Relaxed structures from a DFT study of N on O's site in amorphous InGaZnO4 of low density (5.24 g/cm³)

They can include metastable forms and reference structures, such as a clean host or a free molecule. Learned potentials proposed many of the starting structures, and made any amorphous part.

A periodic cell (Ga24In24NO95Zn24, charge +1), relaxed in r2SCAN:
168
Lattice="13.4749 0 0 0 13.4749 0 0 0 13.4749" pbc="T T T"
O 9.522 12.004 0.131
O 7.927 3.424 0.218
In 6.856 5.404 0.321
O 2.801 5.554 0.342
O 5.456 7.312 0.373
Zn 12.139 6.013 0.518
O 1.33 8.938 0.523
O 13.254 0.274 0.732
O 2.814 0.573 1.035
O 11.804 4.145 1.004
Zn 10.366 8.786 0.996
O 10.194 1.042 1.05
In 1.425 7 1.129
O 10.717 6.941 1.335
Zn 0.209 10.217 1.389
O 8.647 9.522 1.472
O 1.484 3.722 1.731
Ga 1.223 13.263 1.758
In 8.613 2.387 1.869
Zn 9.283 12.805 1.868
Zn 11.838 0.797 2.047
O 7.846 5.824 2.041
O 11.997 9.489 1.963
O 7.746 0.477 2.201
O 5.223 5.089 2.207
Zn 4.923 7.107 2.154
O 1.381 11.494 2.153
O 13.283 6.322 2.271
Zn 9.713 5.536 2.363
In 13.134 3.987 2.624
In 3.228 4.55 2.592
O 2.945 6.93 2.577
Ga 3.403 1.02 2.828
Ga 8.154 10.28 3.046
O 9.628 3.657 3.134
N 6.513 11.222 3.136
In 11.833 7.598 3.299
O 12.412 12.762 3.285
O 1.778 0.356 3.438
O 12.252 2.08 3.409
O 3.717 2.703 3.429
O 9.554 11.592 3.412
Ga 6.592 13.088 3.354
In 6.79 4.992 3.606
In 11.679 10.877 3.573
O 4.918 0.316 3.65
O 6.804 2.897 3.72
O 10.313 6.379 4.002
O 5.106 7.283 4.134
O 5.67 10.554 4.175
In 1.429 11.821 4.269
Ga 3.227 7.077 4.389
O 0.156 10.156 4.417
O 8.115 9.09 4.481
O 10.982 9.216 4.478
Zn 5.173 2.158 4.578
O 13.026 4.328 4.651
O 2.918 5.283 4.7
Zn 8.028 2.099 4.846
In 11.015 3.337 4.797
O 7.619 0.029 4.987
In 12.536 0.484 5.03
O 12.943 7.336 5.213
In 6.267 8.581 5.226
O 7.744 5.653 5.311
Zn 9.263 12.296 5.314
O 2.32 8.278 5.363
Ga 0.523 8.784 5.557
Ga 9.591 9.211 5.624
Ga 4.724 11.212 5.636
Ga 9.548 6.114 5.68
O 2.985 11.69 5.679
O 9.48 2.435 5.833
Ga 12.605 5.68 5.905
O 0.542 12.816 5.922
O 10.823 13.163 5.949
O 10.91 4.991 6.2
O 12.242 2.095 6.313
Zn 0.348 3.154 6.34
Ga 3.21 4.542 6.34
O 5.587 1.533 6.415
O 4.753 9.529 6.438
O 5.053 4.295 6.475
O 2.303 2.928 6.635
O 9.707 7.718 6.623
O 9.386 10.744 6.62
Ga 6.798 0.165 6.665
O 5.789 12.112 6.871
O 6.757 7.697 7.128
Zn 2.905 8.978 7.082
O 0.142 4.899 7.193
In 6.756 5.505 7.187
In 10.267 1.203 7.273
O 0.937 9.394 7.3
In 1.931 12.517 7.393
O 8.244 0.352 7.747
Ga 5.571 2.897 7.661
O 2.775 5.571 7.831
O 7.283 3.413 7.853
O 8.746 5.652 7.998
Zn 8.648 7.566 8.218
Zn 5.543 8.742 8.154
Ga 2.593 2.345 8.392
Zn 10.056 10.946 8.372
O 2.271 0.603 8.739
Ga 1.144 5.105 8.697
O 3.67 8.368 8.734
O 3.513 11.63 8.677
Ga 5.331 11.776 8.659
O 10.193 2.816 8.751
Ga 8.791 3.995 8.783
O 4.317 2.763 9
O 5.91 5.687 9.132
In 0.1 9.852 9.075
O 10.398 0.123 9.22
O 0.664 11.879 9.156
In 4.007 6.394 9.317
O 6.017 10.185 9.308
O 1.433 3.388 9.378
O 11.656 10.676 9.468
O 6.352 13.025 9.526
Ga 8.338 13.239 9.518
O 0.438 6.468 9.621
Zn 12.331 12.79 9.573
O 12.699 1.228 9.769
O 8.662 8.592 9.78
O 8.774 11.447 9.752
Ga 10.991 1.782 10.028
Ga 7.631 10.088 10.176
In 2.456 12.485 10.345
Zn 0.572 2.196 10.645
O 8.339 4.239 10.553
Zn 3.671 9.164 10.567
Zn 6.981 5.667 10.735
Zn 5.573 0.514 10.915
O 3.201 5.254 10.852
O 13.416 8.96 11.021
In 4.444 3.556 11.072
O 4.985 7.834 11.057
O 8.373 0.617 11.212
O 2.549 10.554 11.238
Ga 0.687 7.07 11.256
O 5.966 2.234 11.453
Zn 9.073 8.004 11.605
In 11.728 10.379 11.63
O 3.926 13.377 11.594
O 2.296 7.879 11.715
O 11.748 12.607 11.673
O 1.293 0.197 11.795
O 10.535 2.137 11.803
In 7.968 2.648 11.773
O 7.341 9.829 11.977
O 13.47 3.093 12.209
O 5.627 5.004 12.156
O 7.779 6.762 12.184
O 2.929 2.688 12.288
Ga 1.396 9.583 12.278
In 4.001 6.522 12.422
Zn 6.368 8.245 12.415
In 10.012 0.157 12.499
O 10.306 9.192 12.482
Ga 13.342 12.837 12.615
Ga 2.866 0.909 12.694
O 0.21 6.185 12.818
O 0.017 10.972 12.826
Zn 11.74 3.033 12.991
In 1.513 4.09 13.089
Zn 8.518 10.477 13.277

A periodic cell (Ga24In24NO95Zn24, charge +1), relaxed in HSE06:
168
Lattice="13.4749 0 0 0 13.4749 0 0 0 13.4749" pbc="T T T"
O 9.419 12.063 0.106
O 7.981 3.423 0.175
In 6.904 5.428 0.269
O 2.773 5.577 0.292
O 5.466 7.269 0.364
Zn 12.106 6.018 0.525
O 1.373 8.915 0.5
O 13.298 0.209 0.757
O 10.257 1.025 1.031
O 11.794 4.14 1
Zn 10.374 8.81 0.991
O 2.841 0.54 1.053
In 1.399 6.978 1.113
O 10.693 6.958 1.349
Zn 0.243 10.179 1.372
O 8.653 9.549 1.47
In 8.736 2.392 1.78
O 1.486 3.768 1.761
Ga 1.272 13.201 1.769
Zn 9.281 12.816 1.864
O 7.817 5.771 2.025
O 12.018 9.492 1.966
Zn 11.896 0.776 2.06
Zn 4.886 7.073 2.139
O 1.385 11.445 2.205
O 7.804 0.55 2.261
O 5.17 5.081 2.281
O 13.259 6.329 2.266
Zn 9.683 5.553 2.38
In 13.118 3.993 2.614
O 2.899 6.89 2.573
In 3.208 4.537 2.692
Ga 3.409 1.004 2.85
Ga 8.154 10.298 3.044
O 9.61 3.639 3.136
N 6.531 11.259 3.16
In 11.813 7.588 3.292
O 12.398 12.753 3.33
O 1.797 0.311 3.443
O 12.258 2.087 3.406
O 9.563 11.6 3.405
Ga 6.614 13.125 3.359
O 3.656 2.679 3.49
In 6.782 4.948 3.595
In 11.688 10.863 3.57
O 4.935 0.327 3.65
O 6.732 2.908 3.82
O 10.308 6.37 4.006
O 5.053 7.368 4.106
O 5.685 10.609 4.173
In 1.423 11.814 4.311
Ga 3.202 7.108 4.371
O 10.948 9.206 4.428
O 8.093 9.109 4.474
O 0.121 10.186 4.492
Zn 5.131 2.148 4.634
O 13.01 4.34 4.629
O 2.915 5.319 4.742
Zn 8.057 2.079 4.776
In 11.028 3.322 4.794
O 7.617 0.036 5.009
In 12.524 0.465 5.063
O 12.918 7.341 5.206
In 6.244 8.608 5.197
O 7.733 5.646 5.287
Zn 9.271 12.293 5.311
O 2.29 8.295 5.351
Ga 0.497 8.778 5.578
Ga 9.582 9.2 5.599
Ga 4.728 11.233 5.64
Ga 9.533 6.101 5.679
O 2.992 11.72 5.697
O 9.498 2.403 5.792
Ga 12.585 5.682 5.886
O 0.564 12.847 5.945
O 10.819 13.162 5.984
O 10.901 4.979 6.179
O 12.254 2.094 6.298
Zn 0.351 3.167 6.326
Ga 3.197 4.572 6.375
O 4.745 9.545 6.42
O 5.544 1.524 6.476
O 5.032 4.325 6.526
O 9.713 7.714 6.598
O 9.411 10.729 6.6
Ga 6.787 0.185 6.675
O 2.309 2.95 6.657
O 5.791 12.124 6.881
O 6.762 7.708 7.073
Zn 2.901 8.953 7.076
O 0.139 4.915 7.166
In 6.759 5.518 7.16
In 10.237 1.208 7.268
O 0.922 9.327 7.331
In 1.961 12.567 7.404
Ga 5.563 2.915 7.68
O 8.225 0.377 7.765
O 7.269 3.44 7.857
O 2.742 5.596 7.857
O 8.753 5.652 7.962
Zn 5.553 8.737 8.124
Zn 8.649 7.568 8.188
Ga 2.603 2.365 8.409
Zn 10.063 10.951 8.357
O 10.184 2.815 8.737
Ga 1.104 5.116 8.689
O 3.695 8.336 8.714
O 3.526 11.662 8.688
Ga 5.343 11.776 8.663
O 2.289 0.624 8.759
Ga 8.792 4.005 8.76
O 4.316 2.796 9.026
O 5.946 5.781 9.099
In 0.098 9.884 9.063
O 0.682 11.891 9.145
O 10.402 0.129 9.207
In 4.02 6.368 9.312
O 6.034 10.177 9.28
O 1.421 3.405 9.365
O 11.669 10.696 9.465
Ga 8.337 13.238 9.519
Zn 12.341 12.803 9.576
O 6.365 12.999 9.56
O 0.334 6.397 9.66
O 8.774 11.448 9.729
O 12.69 1.238 9.786
O 8.673 8.597 9.753
Ga 10.977 1.782 10.012
Ga 7.639 10.086 10.153
In 2.468 12.473 10.354
O 8.34 4.234 10.529
Zn 3.65 9.134 10.541
Zn 0.539 2.252 10.626
Zn 6.99 5.67 10.713
O 3.255 5.227 10.846
Zn 5.59 0.469 10.966
O 13.409 8.972 10.988
In 4.46 3.527 11.108
O 4.967 7.826 11.075
O 8.407 0.64 11.196
O 2.547 10.538 11.224
Ga 0.644 7.063 11.252
O 5.976 2.207 11.463
Zn 9.081 8.03 11.581
In 11.748 10.365 11.612
O 3.933 13.342 11.617
In 7.963 2.651 11.741
O 2.27 7.858 11.657
O 11.759 12.589 11.697
O 1.316 0.146 11.823
O 10.564 2.133 11.792
O 7.36 9.805 11.951
O 5.657 4.987 12.147
O 0.043 3.097 12.238
O 7.795 6.769 12.168
O 2.965 2.655 12.332
Ga 1.402 9.556 12.254
In 4.005 6.506 12.407
Zn 6.358 8.238 12.407
In 10.034 0.162 12.483
O 10.321 9.211 12.473
Ga 13.36 12.8 12.63
Ga 2.877 0.871 12.712
O 0.16 6.235 12.828
O 0.02 10.937 12.821
Zn 11.766 3.053 12.964
In 1.564 4.049 13.129
Zn 8.486 10.491 13.279

A periodic cell (Ga24In24NO95Zn24, net moment 1 μB), relaxed in r2SCAN:
168
Lattice="13.4749 0 0 0 13.4749 0 0 0 13.4749" pbc="T T T"
O 8.324 3.609 0.074
O 9.521 12.22 0.137
In 7.101 5.447 0.173
O 2.841 5.514 0.314
O 10.859 1.392 0.423
O 5.557 7.231 0.438
Zn 12.094 5.892 0.539
O 1.318 8.847 0.544
O 13.271 0.148 0.777
Zn 10.527 8.82 0.908
O 11.667 4.015 0.977
O 2.79 0.502 1.113
In 1.43 6.891 1.15
O 10.747 6.972 1.3
O 8.749 9.423 1.329
Zn 0.3 10.173 1.448
In 9.697 2.871 1.491
O 1.477 3.737 1.755
Ga 1.19 13.178 1.836
Zn 8.898 12.85 1.86
Zn 11.677 0.66 2.045
O 7.691 5.95 2.04
O 12.063 9.479 2.002
O 13.233 6.241 2.272
Zn 5.142 6.9 2.261
O 1.434 11.428 2.282
N 7.292 11.815 2.349
Zn 9.534 5.96 2.441
O 5.24 4.949 2.464
O 9.319 1.058 2.565
In 13.101 3.93 2.619
O 2.952 6.808 2.565
In 3.243 4.485 2.719
Ga 3.332 0.959 2.906
Ga 8.312 10.257 2.866
O 9.533 4.048 3.168
O 12.074 2.11 3.324
In 11.86 7.618 3.32
O 12.441 12.767 3.291
O 9.626 11.519 3.43
O 1.685 0.345 3.506
In 7.083 4.584 3.511
O 3.653 2.608 3.559
In 11.697 10.89 3.599
O 4.808 0.151 3.671
Ga 6.137 12.387 3.701
O 6.8 2.606 3.781
Zn 8.3 1.504 4.147
O 10.168 6.699 4.062
O 5.01 7.506 4.124
Ga 3.201 7.103 4.354
O 8.018 9.25 4.393
O 5.484 10.821 4.445
In 1.365 11.858 4.401
O 11.02 9.246 4.527
O 0.13 10.178 4.516
Zn 5.206 2.027 4.588
O 13.005 4.274 4.653
In 10.879 3.334 4.779
O 2.85 5.312 4.751
O 7.448 13.159 4.94
In 12.423 0.498 5.02
O 7.711 5.614 5.224
O 12.952 7.292 5.196
In 6.155 8.794 5.211
Zn 9.215 12.157 5.302
O 2.281 8.263 5.377
Ga 9.532 9.192 5.538
O 9.303 2.267 5.563
Ga 0.496 8.757 5.589
Ga 9.455 6.147 5.716
Ga 12.573 5.638 5.872
O 2.825 11.732 5.891
O 10.743 13.098 5.919
Ga 4.525 11.177 5.954
O 0.435 12.903 6.013
O 10.849 5.008 6.095
O 12.121 2.107 6.277
Zn 0.267 3.113 6.348
Ga 3.129 4.532 6.357
O 5.467 1.453 6.47
O 4.956 4.309 6.546
Ga 6.725 0.124 6.622
O 9.678 7.769 6.617
O 4.636 9.469 6.622
O 9.299 10.669 6.631
O 2.225 2.921 6.701
O 6.761 7.777 7.015
O 5.72 12.101 7.037
In 10.068 1.188 7.128
In 6.677 5.552 7.056
O 0.008 4.849 7.234
Zn 2.841 8.777 7.174
O 0.896 9.234 7.362
In 1.817 12.633 7.52
Ga 5.537 2.874 7.635
O 8.134 0.351 7.74
O 7.198 3.502 7.842
O 2.657 5.571 7.843
O 8.712 5.704 7.827
Zn 8.55 7.623 8.156
Zn 5.54 8.619 8.238
Zn 10.014 10.812 8.36
Ga 2.594 2.394 8.465
O 10.13 2.857 8.517
Ga 8.76 4.067 8.651
Ga 1.034 5.079 8.709
O 3.642 8.267 8.842
O 3.501 11.682 8.773
Ga 5.321 11.762 8.814
O 2.216 0.67 8.894
O 4.329 2.803 9.044
O 5.943 6.01 9.03
O 10.364 0.161 9.137
In 0.096 9.836 9.084
O 0.654 11.865 9.225
In 3.94 6.273 9.323
O 1.413 3.413 9.445
O 5.977 10.119 9.381
O 11.648 10.653 9.431
Zn 12.281 12.8 9.518
Ga 8.341 13.225 9.503
O 12.701 1.24 9.639
O 0.363 6.42 9.681
O 8.672 8.638 9.728
O 8.793 11.438 9.746
O 6.39 12.931 9.713
Ga 11.003 1.869 9.784
Ga 7.618 10.108 10.193
O 8.342 4.359 10.413
In 2.51 12.457 10.447
Zn 0.598 2.072 10.613
Zn 6.99 5.777 10.638
Zn 3.706 9.124 10.633
O 3.291 5.177 10.925
O 13.439 8.942 11.03
Zn 5.713 0.492 11.11
O 8.39 0.622 11.181
In 4.56 3.495 11.157
O 5.042 7.882 11.206
Ga 0.683 7.012 11.306
O 2.595 10.52 11.326
O 6.143 2.246 11.515
O 10.493 2.306 11.489
Zn 9.108 8.108 11.563
In 11.819 10.388 11.584
O 11.841 12.598 11.607
In 8.186 2.737 11.654
O 2.296 7.816 11.732
O 4.007 13.357 11.696
O 1.342 0.183 11.833
O 7.455 9.834 12.013
O 5.752 5.016 12.108
O 7.857 6.821 12.119
O 0.124 2.976 12.217
In 10.116 0.214 12.311
Ga 1.419 9.518 12.309
O 3.072 2.639 12.402
O 10.367 9.271 12.441
In 4.093 6.497 12.476
Zn 6.428 8.293 12.534
Ga 13.392 12.797 12.645
Ga 2.913 0.865 12.784
Zn 11.872 2.789 12.9
O 0.188 6.107 12.854
O 0.06 10.934 12.854
In 1.603 4.028 13.094
Zn 8.664 10.6 13.249

A periodic cell (Ga24In24NO95Zn24, net moment 1 μB), relaxed in HSE06:
168
Lattice="13.4749 0 0 0 13.4749 0 0 0 13.4749" pbc="T T T"
O 8.376 3.61 0.046
In 7.146 5.441 0.148
O 9.472 12.24 0.118
O 2.779 5.543 0.263
O 10.914 1.363 0.45
O 5.542 7.214 0.423
Zn 12.043 5.902 0.528
O 1.358 8.833 0.52
O 13.372 0.081 0.781
O 11.697 4.009 0.936
Zn 10.523 8.818 0.905
O 2.865 0.455 1.109
In 1.37 6.879 1.124
O 10.706 6.972 1.321
O 8.753 9.441 1.333
Zn 0.322 10.13 1.439
In 9.716 2.853 1.481
O 1.461 3.757 1.789
Zn 8.862 12.88 1.84
Ga 1.298 13.09 1.818
Zn 11.859 0.663 2.01
O 7.688 5.825 2.035
O 12.074 9.471 2.004
Zn 4.999 6.936 2.212
O 13.192 6.243 2.268
O 1.458 11.358 2.32
N 7.275 11.801 2.358
O 9.117 1.127 2.493
O 5.124 5.003 2.521
Zn 9.527 5.904 2.473
In 13.056 3.944 2.606
O 2.868 6.798 2.57
In 3.17 4.477 2.815
Ga 3.362 0.947 2.908
Ga 8.32 10.267 2.87
O 9.748 4.033 3.141
O 12.126 2.082 3.325
In 11.815 7.609 3.313
O 12.456 12.745 3.321
O 9.627 11.539 3.416
O 1.736 0.287 3.483
O 3.63 2.595 3.577
In 6.906 4.676 3.562
In 11.689 10.883 3.582
O 4.845 0.176 3.669
Ga 6.148 12.391 3.724
O 6.757 2.714 3.885
Zn 8.26 1.589 4.138
O 10.108 6.744 4.065
O 4.957 7.566 4.085
Ga 3.164 7.13 4.345
O 7.993 9.27 4.396
In 1.347 11.854 4.425
O 10.989 9.249 4.487
O 5.47 10.84 4.463
Zn 5.182 2.02 4.624
O 13.018 4.282 4.635
O 0.09 10.21 4.578
In 10.918 3.32 4.789
O 2.848 5.345 4.795
In 12.413 0.485 5.032
O 7.446 13.176 4.952
O 7.69 5.626 5.235
O 12.924 7.301 5.178
In 6.129 8.804 5.192
Zn 9.225 12.171 5.288
O 2.243 8.272 5.375
O 9.337 2.255 5.544
Ga 9.52 9.186 5.521
Ga 0.461 8.76 5.598
Ga 9.45 6.151 5.711
Ga 12.575 5.643 5.854
O 2.815 11.739 5.909
O 10.745 13.108 5.942
Ga 4.514 11.185 5.971
O 0.46 12.95 6.015
O 10.854 5.021 6.067
O 12.142 2.111 6.261
Zn 0.286 3.126 6.327
Ga 3.132 4.562 6.399
O 5.469 1.458 6.505
Ga 6.727 0.128 6.633
O 4.955 4.34 6.584
O 9.672 7.774 6.609
O 4.616 9.469 6.607
O 9.323 10.671 6.605
O 2.248 2.942 6.713
O 6.744 7.782 6.99
O 5.714 12.112 7.044
In 10.054 1.193 7.125
In 6.689 5.564 7.075
O 0.033 4.866 7.203
Zn 2.822 8.76 7.173
O 0.864 9.18 7.382
In 1.829 12.668 7.521
Ga 5.545 2.89 7.648
O 8.132 0.364 7.752
O 7.202 3.519 7.848
O 8.723 5.704 7.826
O 2.653 5.593 7.878
Zn 8.553 7.628 8.143
Zn 5.535 8.64 8.216
Zn 10.024 10.84 8.337
Ga 2.613 2.404 8.471
O 10.129 2.849 8.52
Ga 8.771 4.069 8.648
Ga 1.017 5.091 8.704
O 3.655 8.245 8.825
O 3.522 11.705 8.777
Ga 5.339 11.771 8.823
O 2.234 0.682 8.892
O 5.966 6.023 9.036
O 10.371 0.162 9.124
O 4.343 2.809 9.058
In 0.083 9.866 9.066
O 0.671 11.872 9.202
In 3.971 6.266 9.33
O 1.42 3.427 9.426
O 5.998 10.125 9.363
O 11.656 10.679 9.428
Zn 12.291 12.807 9.525
Ga 8.355 13.225 9.508
O 12.695 1.245 9.659
O 0.272 6.356 9.708
O 8.668 8.631 9.724
O 8.796 11.435 9.725
O 6.415 12.923 9.727
Ga 10.993 1.857 9.784
Ga 7.629 10.107 10.182
O 8.355 4.336 10.411
In 2.53 12.441 10.443
Zn 0.58 2.128 10.589
Zn 7.004 5.755 10.644
Zn 3.672 9.088 10.62
O 3.353 5.15 10.913
O 13.426 8.96 10.99
Zn 5.747 0.465 11.143
O 8.435 0.629 11.179
In 4.592 3.474 11.176
O 5.016 7.86 11.209
Ga 0.631 7.016 11.293
O 2.591 10.51 11.316
O 6.168 2.229 11.522
O 10.52 2.287 11.499
Zn 9.113 8.116 11.553
In 11.823 10.379 11.571
O 11.854 12.586 11.626
In 8.202 2.725 11.655
O 2.261 7.802 11.672
O 4.034 13.325 11.692
O 1.385 0.13 11.846
O 7.458 9.821 11.998
O 5.775 4.996 12.127
O 7.863 6.823 12.122
O 0.175 2.954 12.246
In 10.142 0.216 12.335
Ga 1.415 9.498 12.283
O 3.123 2.608 12.438
O 10.38 9.275 12.434
In 4.092 6.47 12.466
Zn 6.411 8.283 12.515
Ga 13.423 12.759 12.634
Ga 2.948 0.826 12.78
O 0.057 10.901 12.842
Zn 11.892 2.792 12.884
O 0.111 6.192 12.854
In 1.653 3.958 13.147
Zn 8.64 10.603 13.256

A periodic cell (Ga24In24NO95Zn24, charge -1), relaxed in r2SCAN:
168
Lattice="13.4749 0 0 0 13.4749 0 0 0 13.4749" pbc="T T T"
O 8.314 3.606 0.094
In 7.087 5.444 0.195
Zn 7.946 10.871 0.243
O 9.396 12.194 0.16
O 2.833 5.513 0.309
O 10.843 1.394 0.42
O 5.536 7.231 0.448
Zn 12.078 5.926 0.548
O 1.322 8.852 0.54
O 13.238 0.159 0.768
Zn 10.471 8.871 0.877
O 11.671 4.028 0.962
O 2.762 0.502 1.07
In 1.432 6.896 1.153
O 10.759 7.009 1.363
O 8.722 9.384 1.361
Zn 0.283 10.174 1.438
In 9.707 2.881 1.501
O 1.48 3.73 1.752
Ga 1.155 13.196 1.827
O 12.049 9.491 2.01
Zn 8.842 12.839 1.957
Zn 11.613 0.651 2.075
O 7.68 5.956 2.062
N 7.247 11.658 2.08
O 1.428 11.442 2.245
O 13.24 6.239 2.275
Zn 5.154 6.893 2.275
O 5.251 4.94 2.478
Zn 9.52 6.007 2.473
O 9.415 1.043 2.597
In 13.099 3.942 2.61
O 2.958 6.799 2.57
In 3.254 4.464 2.715
Ga 3.371 0.918 2.844
Ga 8.32 10.278 2.895
O 9.556 4.075 3.171
O 12.084 2.124 3.323
In 11.847 7.638 3.319
O 12.479 12.776 3.294
O 1.722 0.344 3.484
O 3.702 2.569 3.498
In 7.102 4.577 3.533
O 9.689 11.484 3.475
Ga 6.187 12.294 3.452
O 4.866 0.099 3.558
In 11.723 10.886 3.616
O 6.856 2.585 3.723
O 10.147 6.745 4.104
O 5.026 7.489 4.141
Zn 8.332 1.463 4.154
Ga 3.214 7.087 4.359
O 8.061 9.251 4.433
O 5.536 10.804 4.384
In 1.391 11.864 4.369
Zn 5.263 1.958 4.499
O 0.188 10.168 4.481
O 11.118 9.247 4.631
O 13.017 4.277 4.652
O 2.865 5.293 4.75
In 10.89 3.343 4.781
O 7.466 13.127 4.855
In 12.437 0.501 5.021
O 12.989 7.279 5.178
In 6.188 8.789 5.204
O 7.72 5.609 5.251
Zn 9.231 12.149 5.299
O 2.3 8.247 5.387
O 9.31 2.28 5.563
Ga 0.511 8.756 5.576
Ga 9.577 9.197 5.565
Ga 9.461 6.164 5.759
O 2.866 11.748 5.848
Ga 12.593 5.641 5.871
Ga 4.573 11.201 5.871
O 10.755 13.112 5.919
O 0.456 12.892 5.994
O 10.865 5.02 6.101
O 12.138 2.113 6.277
Zn 0.282 3.12 6.342
O 5.508 1.445 6.403
Ga 3.153 4.53 6.365
Ga 6.754 0.093 6.534
O 4.977 4.303 6.54
O 4.661 9.504 6.595
O 2.239 2.922 6.695
O 9.67 7.783 6.673
O 9.316 10.68 6.65
O 6.749 7.776 7.042
O 5.734 12.099 7.007
In 10.069 1.192 7.126
In 6.681 5.552 7.082
O 0.035 4.855 7.234
Zn 2.865 8.828 7.158
O 0.907 9.266 7.345
In 1.836 12.611 7.496
Ga 5.558 2.846 7.597
O 8.137 0.325 7.696
O 7.211 3.487 7.842
O 2.687 5.569 7.852
O 8.717 5.711 7.856
Zn 8.536 7.642 8.21
Zn 5.556 8.694 8.228
Zn 10.001 10.851 8.381
Ga 2.608 2.38 8.454
O 10.122 2.845 8.535
Ga 8.759 4.065 8.67
Ga 1.063 5.076 8.714
O 3.495 11.685 8.75
O 3.66 8.307 8.83
Ga 5.317 11.784 8.783
O 2.209 0.661 8.869
O 4.351 2.767 9.017
O 10.346 0.142 9.122
O 5.946 5.952 9.056
In 0.09 9.841 9.075
O 0.656 11.864 9.212
In 3.96 6.32 9.329
O 1.426 3.399 9.437
O 5.95 10.158 9.431
O 11.644 10.663 9.439
Zn 12.268 12.782 9.536
Ga 8.319 13.228 9.479
O 12.676 1.222 9.66
O 0.385 6.412 9.687
O 6.367 12.974 9.672
Ga 10.971 1.835 9.808
O 8.562 8.617 9.819
O 8.753 11.438 9.754
Ga 7.585 10.133 10.296
O 8.34 4.361 10.431
In 2.496 12.457 10.428
Zn 0.586 2.072 10.603
Zn 3.744 9.152 10.635
Zn 6.999 5.794 10.667
O 3.297 5.189 10.904
O 0.003 8.953 11.009
Zn 5.703 0.517 11.087
In 4.561 3.51 11.133
O 8.368 0.627 11.157
O 5.051 7.875 11.199
Ga 0.683 7.033 11.308
O 2.621 10.535 11.335
O 6.134 2.26 11.528
O 10.463 2.288 11.503
In 11.795 10.37 11.604
O 11.803 12.58 11.624
In 8.186 2.734 11.668
O 2.311 7.82 11.734
Zn 9.112 8.131 11.653
O 3.991 13.377 11.66
O 1.317 0.186 11.812
O 5.742 5.017 12.125
O 7.406 9.899 12.122
O 0.108 2.986 12.204
O 7.84 6.83 12.158
Ga 1.431 9.529 12.303
In 10.042 0.158 12.367
O 3.054 2.652 12.369
O 10.601 8.985 12.401
In 4.086 6.5 12.475
Zn 6.426 8.3 12.558
Ga 13.367 12.799 12.64
Ga 2.89 0.877 12.75
O 0.065 10.938 12.842
Zn 11.861 2.768 12.897
O 0.183 6.122 12.855
In 1.587 4.034 13.09
